Relaxed surfaces of PdRbTlI4 (Pmmm)

Miller indices refer to the conventional cell with roughly a = 8.3 Å, b = 7.8 Å, c = 4.5 Å. A slab's termination, or an adsorbate's site, needn't be the most stable one. Unless it was free, the lattice is the bulk crystal's, which may come from another functional.

A (010) slab (16 I, 4 Pd, 4 Rb and 4 Tl atoms), relaxed in r2SCAN+rVV10:
28
Lattice="8.0676 0 0 0 9.1555 0 0 0 31.6051" pbc="T T F"
Tl 0 2.289 8.395
I 1.854 4.589 9.97
I 6.213 4.589 9.97
I 1.854 9.144 9.97
I 6.213 9.144 9.97
Pd 0 0.005 11.845
Rb 4.034 2.289 11.846
Pd 0 4.573 11.845
Rb 4.034 6.867 11.869
I 1.846 0.005 13.729
I 6.221 0.005 13.729
I 1.846 4.573 13.729
I 6.221 4.573 13.729
Tl 0 2.289 15.811
Tl 0 6.867 15.794
I 1.846 4.582 17.877
I 6.221 4.582 17.877
I 1.846 9.151 17.877
I 6.221 9.151 17.877
Rb 4.034 2.289 19.736
Pd 0 4.583 19.76
Rb 4.034 6.867 19.759
Pd 0 9.15 19.76
I 1.854 0.012 21.635
I 6.213 0.012 21.635
I 1.854 4.566 21.635
I 6.213 4.566 21.635
Tl 0 6.867 23.211

A (111) slab (16 I, 4 Pd, 4 Rb and 4 Tl atoms), relaxed in r2SCAN+rVV10:
28
Lattice="9.0895 0 0 2.3055 8.9848 0 0 0 29.872" pbc="T T F"
I 9.666 7.746 7.958
Rb 10.19 4.553 9.537
Pd 8.99 0.007 9.603
I 7.38 2.105 9.552
I 3.859 6.934 9.582
Tl 6.957 8.849 9.757
I 1.601 1.293 11.18
I 7.43 5.971 11.539
Rb 7.935 2.694 13.123
Tl 4.452 7.266 13.076
I 5.129 0.316 13.166
I 1.595 5.15 13.19
Pd 9.059 7.223 13.192
I 10.687 8.466 14.851
I 5.186 4.281 15.021
Rb 5.633 1.068 16.749
I 8.439 3.446 16.706
Pd 6.814 5.525 16.68
I 5.189 7.598 16.682
Tl 2.332 5.482 16.796
I 8.443 6.776 18.333
I 2.877 2.47 18.692
Tl 8.917 3.898 20.115
I 6.188 1.657 20.32
Pd 4.578 3.756 20.269
I 2.925 5.814 20.29
Rb 5.684 8.194 20.335
I 6.207 5.001 21.914

A (101) slab (32 I, 8 Pd, 8 Rb and 8 Tl atoms), relaxed in r2SCAN+rVV10:
56
Lattice="9.2759 0 0 0 15.7051 0 0 0 31.8259" pbc="T T F"
Tl 0.8 3.926 8.236
I 7.616 1.863 8.991
I 7.616 5.989 8.991
I 7.672 9.72 9.003
I 7.672 13.838 9.003
Pd 9.246 0.01 9.929
Pd 9.246 7.843 9.929
Rb 4.688 7.966 9.935
Rb 4.688 15.592 9.935
I 1.637 1.889 10.769
I 1.637 5.963 10.769
I 1.601 9.703 10.818
I 1.601 13.855 10.818
Tl 8.182 11.779 11.761
Tl 8.076 3.926 11.969
I 5.397 1.857 12.966
I 5.397 5.996 12.966
I 5.395 9.744 13.036
I 5.395 13.814 13.036
Rb 2.363 7.875 13.909
Pd 7.007 7.858 13.917
Rb 2.363 15.683 13.909
Pd 7.007 15.7 13.917
I 8.623 1.876 14.806
I 8.623 5.976 14.806
I 8.612 9.722 14.853
I 8.612 13.836 14.853
Tl 5.856 3.926 15.915
Tl 5.918 11.779 15.911
I 3.162 1.869 16.973
I 3.162 5.983 16.973
I 3.151 9.729 17.02
I 3.151 13.829 17.02
Rb 0.135 0.022 17.917
Pd 4.767 0.005 17.909
Rb 0.135 7.83 17.917
Pd 4.767 7.847 17.909
I 6.379 1.891 18.789
I 6.379 5.961 18.789
I 6.378 9.709 18.86
I 6.378 13.849 18.86
Tl 3.699 11.779 19.857
Tl 3.592 3.926 20.065
I 0.897 1.85 21.008
I 0.897 6.002 21.008
I 0.861 9.742 21.057
I 0.861 13.816 21.057
Rb 7.086 0.113 21.891
Rb 7.086 7.739 21.891
Pd 2.528 7.863 21.896
Pd 2.528 15.695 21.896
I 4.102 1.867 22.823
I 4.102 5.985 22.823
I 4.159 9.716 22.834
I 4.159 13.842 22.834
Tl 1.698 11.779 23.59

A (011) slab (32 I, 8 Pd, 8 Rb and 8 Tl atoms), relaxed in r2SCAN+rVV10:
56
Lattice="9.0895 0 0 0 16.1352 0 0 0 31.7192" pbc="T T F"
Rb 8.148 4.034 7.973
I 1.738 1.873 8.945
I 1.738 6.195 8.945
I 1.697 9.897 9
I 1.697 14.306 9
Pd 0.089 0.036 9.908
Pd 0.089 8.031 9.908
Tl 4.44 8.19 10.118
Tl 4.44 16.013 10.118
I 7.485 1.891 10.765
I 7.485 6.176 10.765
I 7.516 9.873 10.788
I 7.516 14.33 10.788
Rb 1.108 12.101 11.816
Rb 1.175 4.034 11.883
I 3.943 1.826 12.941
I 3.943 6.241 12.941
I 3.944 9.95 12.986
I 3.944 14.252 12.986
Tl 6.922 8.104 13.797
Tl 6.922 16.099 13.797
Pd 2.318 8.084 13.902
Pd 2.318 16.119 13.902
I 0.695 1.843 14.822
I 0.695 6.225 14.822
I 0.69 9.928 14.842
I 0.69 14.275 14.842
Rb 3.473 4.034 15.826
Rb 3.443 12.101 15.894
I 6.226 1.86 16.878
I 6.226 6.207 16.878
I 6.222 9.911 16.897
I 6.222 14.292 16.897
Pd 4.598 0.017 17.817
Pd 4.598 8.051 17.817
Tl 9.084 0.036 17.922
Tl 9.084 8.031 17.922
I 2.972 1.883 18.733
I 2.972 6.185 18.733
I 2.973 9.894 18.778
I 2.973 14.309 18.778
Rb 5.741 12.101 19.836
Rb 5.808 4.034 19.904
I 8.49 1.805 20.931
I 8.49 6.262 20.931
I 8.521 9.959 20.954
I 8.521 14.244 20.954
Tl 2.477 0.122 21.601
Tl 2.477 7.945 21.601
Pd 6.827 8.104 21.811
Pd 6.827 16.099 21.811
I 5.22 1.829 22.719
I 5.22 6.239 22.719
I 5.178 9.94 22.774
I 5.178 14.263 22.774
Rb 7.858 12.101 23.747

A (021) slab (16 I, 4 Pd, 4 Rb and 4 Tl atoms), relaxed in r2SCAN+rVV10 with the first 8 atoms held:
28
Lattice="8.0676 0 0 0 12.0618 0 0 0 27.821" pbc="T T F"
Pd 0 0 12.42
I 1.842 10.84 13.845
I 6.226 10.84 13.845
Rb 4.034 1.737 13.911
Tl 0 7.768 13.911
I 1.842 4.697 13.976
I 6.226 4.697 13.976
Pd 0 3.475 15.401
I 1.862 9.735 8.012
I 6.206 9.735 8.012
Tl 0 0.315 8.129
Pd 0 8.598 9.487
I 1.853 7.363 10.898
I 6.215 7.363 10.898
Rb 4.034 10.253 10.858
I 1.853 1.219 10.987
I 6.214 1.219 10.987
Tl 0 4.462 11.124
Tl 0 11.334 16.655
I 1.85 2.239 16.817
I 6.217 2.239 16.817
Rb 4.034 5.205 17.005
I 1.865 8.257 17.037
I 6.203 8.257 17.037
Pd 0 7.013 18.457
I 1.826 5.792 19.894
I 6.241 5.792 19.894
Rb 4.034 8.558 19.897

A (100) slab (16 I, 4 Pd, 4 Rb and 4 Tl atoms), relaxed in r2SCAN+rVV10:
28
Lattice="7.8525 0 0 0 9.1555 0 0 0 32.0352" pbc="T T F"
Rb 0 2.289 8.407
I 1.884 4.692 10.109
I 5.969 4.692 10.109
I 1.884 9.041 10.109
I 5.969 9.041 10.109
Tl 3.926 2.289 11.885
Pd 0 4.61 11.954
Pd 0 9.123 11.954
Tl 3.926 6.867 12.055
I 1.867 0.036 13.814
I 5.986 0.036 13.814
I 1.867 4.542 13.814
I 5.986 4.542 13.814
Rb 0 6.867 15.976
Rb 0 2.289 16.059
I 1.867 4.614 18.221
I 5.986 4.614 18.221
I 1.867 9.119 18.221
I 5.986 9.119 18.221
Tl 3.926 2.289 19.98
Pd 0 0.033 20.082
Pd 0 4.545 20.082
Tl 3.926 6.867 20.151
I 1.884 0.114 21.926
I 5.969 0.114 21.926
I 1.884 4.463 21.926
I 5.969 4.463 21.926
Rb 0 6.867 23.629

A (110) slab (24 I, 6 Pd, 6 Rb and 6 Tl atoms), relaxed in r2SCAN+rVV10:
42
Lattice="9.1555 0 0 0 11.2583 0 0 0 32.7813" pbc="T T F"
I 0.079 0.028 8.051
I 4.499 0.028 8.051
Rb 6.867 2.662 8.204
Tl 6.867 8.951 8.21
I 4.584 8.606 10.64
I 9.15 8.606 10.64
Pd 0.019 11.249 10.691
Pd 4.559 11.249 10.691
I 0.092 2.624 10.783
I 4.485 2.624 10.783
I 4.583 11.218 13.327
I 9.15 11.218 13.327
Tl 6.867 2.721 13.5
Rb 2.289 8.351 13.53
Rb 6.867 8.353 13.55
Tl 2.289 2.722 13.608
I 0.001 5.483 13.756
I 4.577 5.483 13.756
I 4.6 2.84 16.35
I 9.133 2.84 16.35
Pd 0 5.477 16.391
Pd 4.578 5.477 16.391
I 0.023 8.115 16.432
I 4.555 8.115 16.432
I -0.001 5.471 19.025
I 4.578 5.471 19.025
Rb 2.289 2.601 19.231
Tl 6.867 8.232 19.174
Rb 6.867 2.603 19.251
Tl 2.289 8.233 19.281
I 0.005 10.994 19.454
I 4.572 10.994 19.454
I 4.67 8.33 21.998
I 9.063 8.33 21.998
I 0.006 2.348 22.142
I 4.572 2.348 22.142
Pd 4.597 10.964 22.091
Pd 9.137 10.964 22.091
Tl 2.289 2.004 24.571
Rb 2.289 8.293 24.578
I 4.657 10.926 24.731
I 9.077 10.926 24.731

A (201) slab (32 I, 8 Pd, 8 Rb and 8 Tl atoms), relaxed in r2SCAN+rVV10 with the first 16 atoms held:
56
Lattice="12.2029 0 0 0 15.7051 0 0 0 28.0059" pbc="T T F"
Pd 8.768 0 12.49
Pd 8.768 7.853 12.49
I 9.986 1.877 13.871
I 9.986 5.976 13.871
I 9.986 9.729 13.871
I 9.986 13.828 13.871
Rb 0.95 0 14.003
Tl 7.051 3.926 14.003
Rb 0.95 7.853 14.003
Tl 7.051 11.779 14.003
I 4.116 1.877 14.134
I 4.116 5.976 14.134
I 4.116 9.729 14.134
I 4.116 13.828 14.134
Pd 5.334 0 15.516
Pd 5.334 7.853 15.516
I 0.057 6.746 7.065
I 11.846 10.404 7.831
I 11.161 2.417 8.07
Tl 1.722 4.038 8.103
I 10.625 14.5 8.269
Rb 9.275 7.99 8.493
Pd 0.566 8.321 9.135
Pd 12.179 0.463 9.536
I 1.178 6.201 10.604
Tl 10.661 12.11 10.643
I 1.174 14.136 10.71
Rb 4.462 0.042 10.982
I 7.627 1.857 11.012
I 1.431 2.176 10.965
I 7.583 5.99 11.014
Rb 4.411 7.905 11.045
I 1.356 9.942 11.049
Tl 10.49 3.824 11.1
I 7.564 9.753 11.095
I 7.478 13.826 11.171
I 6.624 5.974 16.835
I 6.538 1.9 16.91
Tl 3.612 11.677 16.906
Rb 9.691 0.052 16.961
I 0.543 2.089 16.957
Rb 9.64 7.894 17.023
I 6.475 9.709 16.994
I 0.468 10.029 17.041
I 6.519 13.842 16.992
I 0.725 6.284 17.296
Tl 3.441 4.257 17.363
I 0.721 14.054 17.402
Pd 1.923 8.316 18.47
Pd 1.333 0.469 18.871
Rb 4.827 0.137 19.513
I 3.477 6.648 19.737
I 2.941 10.27 19.936
Tl 0.177 11.891 19.903
I 2.256 2.551 20.175
I 1.843 14.599 20.941

A (021) slab (32 I, 8 Pd, 8 Rb and 8 Tl atoms), relaxed in r2SCAN+rVV10 with the first 16 atoms held:
56
Lattice="12.0618 0 0 0 16.1352 0 0 0 27.821" pbc="T T F"
Pd 3.475 0 12.42
Pd 3.475 8.068 12.42
I 2.253 1.842 13.845
I 2.253 6.226 13.845
I 2.253 9.909 13.845
I 2.253 14.294 13.845
Tl 11.243 0 13.911
Rb 5.212 4.034 13.911
Tl 11.243 8.068 13.911
Rb 5.212 12.101 13.911
I 8.171 1.842 13.976
I 8.171 6.226 13.976
I 8.171 9.909 13.976
I 8.171 14.294 13.976
Pd 6.95 0 15.401
Pd 6.95 8.068 15.401
Rb 10.488 3.833 7.915
I 1.229 6.156 7.931
I 1.239 1.761 8.011
I 1.199 9.888 8
I 0.979 14.262 7.971
Tl 3.896 8.143 8.186
Pd 0.016 8.002 9.394
Pd 12 16.127 9.465
I 10.788 6.134 10.749
I 10.838 9.847 10.794
Rb 1.637 12.201 10.8
I 10.79 1.898 10.9
Rb 1.755 3.946 10.863
I 10.754 14.298 10.911
I 4.739 1.841 11.019
I 4.688 6.212 10.973
I 4.679 9.938 10.988
I 4.709 14.289 11.008
Tl 7.774 16.078 11.111
Tl 7.869 8.107 11.18
Tl 2.555 0.039 16.641
Tl 2.65 8.01 16.71
I 5.745 1.87 16.833
I 5.716 6.221 16.813
I 5.685 9.909 16.802
I 5.737 14.28 16.848
I 11.732 6.23 16.91
I 11.696 9.965 16.921
I 11.648 1.779 17.027
Rb 8.787 4.134 17.021
Rb 8.67 12.013 16.958
I 11.698 14.202 17.072
Pd 10.486 8.06 18.356
Pd 10.409 16.07 18.427
Tl 6.528 0.075 19.635
I 9.225 1.821 19.821
I 9.185 9.829 19.81
I 9.446 6.194 19.85
Rb 11.998 11.9 19.906
I 9.196 14.224 19.89

A (211) slab (32 I, 8 Pd, 8 Rb and 8 Tl atoms), relaxed in r2SCAN+rVV10 with the first 20 atoms held:
56
Lattice="9.0895 0 0 0.1326 22.5963 0 0 0 27.196" pbc="T T F"
I 7.468 5.107 11.634
I 2.99 16.406 11.634
Rb 7.937 1.496 12.186
Rb 3.458 12.794 12.186
I 3.927 9.183 12.738
I 8.538 20.481 12.738
I 1.621 3.784 12.984
I 6.232 15.082 12.984
Tl 4.545 5.761 13.598
Pd 9.089 5.761 13.598
Pd 4.611 17.059 13.598
Tl 9.156 17.059 13.598
I 7.468 7.738 14.212
I 2.99 19.036 14.212
I 5.163 2.339 14.458
I 0.684 13.637 14.458
Rb 1.153 10.026 15.01
Rb 5.764 21.324 15.01
I 1.621 6.414 15.562
I 6.232 17.712 15.562
Tl 8.837 11.532 8.43
I 6.83 1.952 8.774
I 0.601 7.855 8.838
I 5.303 19.05 8.801
I 0.642 22.134 8.844
Rb 1.029 4.255 9.308
Rb 5.994 15.354 9.36
I 5.8 11.711 9.546
I 0.461 14.409 9.615
Pd 7.294 22.146 9.661
I 8.493 17.841 10.135
I 3.837 6.495 10.157
Tl 2.325 19.659 10.689
Pd 2.232 8.477 10.817
Tl 6.744 8.582 10.791
Pd 6.867 19.763 10.796
I 5.172 21.885 11.232
I 0.637 10.478 11.453
I 3.974 12.342 15.743
I 8.529 0.934 15.964
Pd 6.834 3.057 16.4
Tl 6.957 14.237 16.405
Pd 2.379 14.343 16.379
Tl 2.286 3.16 16.507
I 0.774 16.325 17.039
I 5.208 4.978 17.061
Pd 6.407 0.674 17.535
I 4.15 8.411 17.581
I 7.9 11.109 17.65
Rb 7.707 7.466 17.836
Rb 3.582 18.565 17.888
I 3.969 0.686 18.352
I 8.398 3.769 18.395
I 4.01 14.965 18.358
I 6.87 20.868 18.422
Tl 4.864 11.287 18.766

A (010) slab (24 I, 6 Pd, 6 Rb and 6 Tl atoms), relaxed in r2SCAN+rVV10 with the first 16 atoms held:
42
Lattice="8.0676 0 0 0 9.1555 0 0 0 39.4576" pbc="T T F"
Tl 0 2.289 15.803
Tl 0 6.867 15.803
I 1.842 0 17.852
I 6.226 0 17.852
I 1.842 4.578 17.852
I 6.226 4.578 17.852
Pd 0 0 19.729
Rb 4.034 2.289 19.729
Pd 0 4.578 19.729
Rb 4.034 6.867 19.729
I 1.842 0 21.606
I 6.226 0 21.606
I 1.842 4.578 21.606
I 6.226 4.578 21.606
Tl 0 2.289 23.655
Tl 0 6.867 23.655
Tl 0 2.289 8.395
I 1.854 4.589 9.97
I 6.213 4.589 9.97
I 1.854 9.144 9.97
I 6.213 9.144 9.97
Pd 0 0.005 11.845
Rb 4.034 2.289 11.846
Pd 0 4.573 11.845
Rb 4.034 6.867 11.869
I 1.846 0.005 13.729
I 6.221 0.005 13.729
I 1.846 4.573 13.729
I 6.221 4.573 13.729
I 1.846 4.582 25.729
I 6.221 4.582 25.729
I 1.846 9.151 25.729
I 6.221 9.151 25.729
Rb 4.034 2.289 27.588
Pd 0 4.583 27.612
Rb 4.034 6.867 27.611
Pd 0 9.15 27.612
I 1.854 0.012 29.488
I 6.213 0.012 29.488
I 1.854 4.566 29.488
I 6.213 4.566 29.488
Tl 0 6.867 31.063

A (111) slab (24 I, 6 Pd, 6 Rb and 6 Tl atoms), relaxed in r2SCAN+rVV10 with the first 14 atoms held:
42
Lattice="9.0895 0 0 2.3055 8.9848 0 0 0 36.9742" pbc="T T F"
I 5.163 4.266 15.052
Rb 5.631 1.011 16.712
I 8.405 3.434 16.75
Tl 2.239 5.503 16.712
Pd 6.784 5.503 16.712
I 5.163 7.573 16.673
I 8.405 6.741 18.371
I 2.857 2.525 18.603
I 2.857 5.832 20.225
I 6.1 1.693 20.301
Pd 4.478 3.763 20.263
Tl 9.023 3.763 20.263
Rb 5.631 8.255 20.263
I 6.1 5 21.922
I 9.652 7.739 7.957
Rb 10.174 4.533 9.517
I 7.361 2.095 9.564
I 3.838 6.922 9.591
Pd 11.273 8.98 9.613
Tl 6.931 8.847 9.736
I 1.577 1.281 11.19
I 7.422 5.97 11.516
I 5.122 0.318 13.136
Rb 7.917 2.718 13.141
Tl 4.459 7.246 13.084
I 1.585 5.15 13.163
Pd 9.055 7.228 13.159
I 10.683 8.476 14.812
I 0.579 0.79 22.162
Pd 2.208 2.038 23.815
I 9.677 4.116 23.812
Rb 3.345 6.548 23.834
I 6.14 8.948 23.838
Tl 6.803 2.02 23.89
I 3.84 3.295 25.458
I 9.686 7.984 25.784
Tl 4.332 0.419 27.239
Pd 9.078 0.286 27.361
I 7.425 2.344 27.383
I 3.901 7.171 27.41
Rb 10.178 4.733 27.457
I 1.61 1.527 29.017
